Relaxed structures from a DFT study of these cases:
- SiH4 adsorbed on amorphous Al2O3 with 7.2 OH per nm²
- the reaction O-H* + SiH4 → O-SiH3* + H2 on amorphous Al2O3 with 7.2 OH per nm²
- the reaction SiH4 → SiH3* + H* on amorphous Al2O3 with 7.2 OH per nm²

They can include metastable forms and reference structures, such as a clean host or a free molecule. Learned potentials proposed many of the starting structures, and made any amorphous part.

A slab (Al36H18O61Si), relaxed in r2SCAN+rVV10 with the first 52 atoms held:
116
Lattice="10.3634 0 0 -0.0736 10.699 0 0 0 27.5" pbc="T T F"
H 0.559 4.656 6
H 9.607 0.713 6.198
H 5.632 10.403 6.731
O 0.467 5.129 6.828
O 9.748 10.666 6.761
H 9.216 6.821 7.071
O 5.081 10.394 7.52
H 5.85 3.325 7.611
H 1.074 0.032 7.696
O 8.667 6.339 7.703
O 9.895 2.857 7.856
O 7.309 9.059 7.923
O 7.394 1.112 8.008
O 5.21 2.731 8.013
O 2.407 3.369 8.13
Al 9.449 4.684 8.081
Al 1.776 5.05 8.104
O 2.843 6.349 8.106
Al 8.641 10.293 8.097
O 1.708 0.529 8.281
Al 1.059 2.227 8.485
Al 5.694 1.061 8.626
O 7.882 4.029 8.639
O 9.609 8.793 8.656
Al 8.473 2.212 8.85
Al 5.698 9.097 8.78
Al 8.071 7.672 8.858
O 3.776 9.044 9.201
Al 3.864 3.176 9.336
O 0.419 4.942 9.326
O 9.387 0.712 9.424
Al 3.141 7.388 9.432
O 4.031 1.361 9.509
O 6.329 7.542 9.528
Al 2.936 10.63 9.5
O 5.972 10.427 9.972
Al 6.879 4.149 10.114
O 0.801 2.328 10.245
O 5.134 4.168 10.174
Al 10.305 8.272 10.16
O 1.593 7.613 10.329
O 9.011 7.104 10.36
O 7.605 2.534 10.503
O 2.728 4.054 10.619
Al 0.226 0.58 10.739
O 4.096 6.629 10.674
Al 0.954 4.024 10.782
O 1.936 10.629 10.955
O 7.274 5.504 11.122
Al 5.875 6.843 11.183
O 9.971 9.604 11.252
Al 4.009 4.947 11.604
Al 8.877 5.939 11.705
Al 5.972 10.142 11.678
O 10.038 4.55 11.946
Al 8.096 1.837 12.061
Al 1.961 7.281 12.093
O 9.814 1.375 12.171
O 6.374 8.408 12.171
O 2.443 5.651 12.55
O 4.426 10.509 12.531
O 7.123 0.477 12.577
O 5.225 5.965 12.627
O 4.558 3.538 12.737
O 0.24 7.506 12.737
Al 2.547 10.37 12.673
Al 10.031 9.192 12.926
O 2.756 8.515 13.068
O 7.718 3.141 13.181
O 2.322 1.439 13.259
O 8.65 6.035 13.501
O 0.896 10.233 13.51
Al 0.473 1.243 13.647
Al 3.498 2.597 13.784
Al 6.053 3.269 13.772
Al 9.552 4.381 13.809
Al 6.964 8.358 13.865
O 8.641 8.993 14.014
Al 5.096 0.129 14.177
Al 2.267 5.317 14.288
Al 5.138 6.037 14.341
O 0.26 2.924 14.351
O 5.019 1.854 14.475
O 0.555 5.446 14.538
Al 10.003 6.943 14.459
O 9.442 0.903 14.747
H 1.174 3.278 14.67
O 6.363 9.828 14.747
O 2.634 3.714 14.773
O 5.992 4.594 14.93
O 3.487 6.517 14.861
O 6.467 7.051 14.886
Al 2.813 8.264 14.935
O 3.589 10.052 14.964
Al 7.976 10.592 14.993
O 0.966 8.027 15.181
O 8.653 4.132 15.408
Al 7.479 5.534 15.625
O 7.378 1.541 15.675
Al 9.021 2.418 15.683
O 8.949 6.806 15.949
H 3.543 10.107 15.938
H 6.566 1.757 16.136
H 0.864 8.194 16.131
O 3.034 8.489 16.697
O 8.597 10.098 16.735
H 9.075 0.225 17.148
O 9.644 1.864 17.229
H 7.122 5.601 17.2
H 3.243 7.74 17.252
H 8.113 9.588 17.396
Si 9.185 6.952 17.571
H 0.065 7.77 17.729
H 9.731 2.417 18.004
H 8.108 7.743 18.228
H 9.418 5.684 18.29
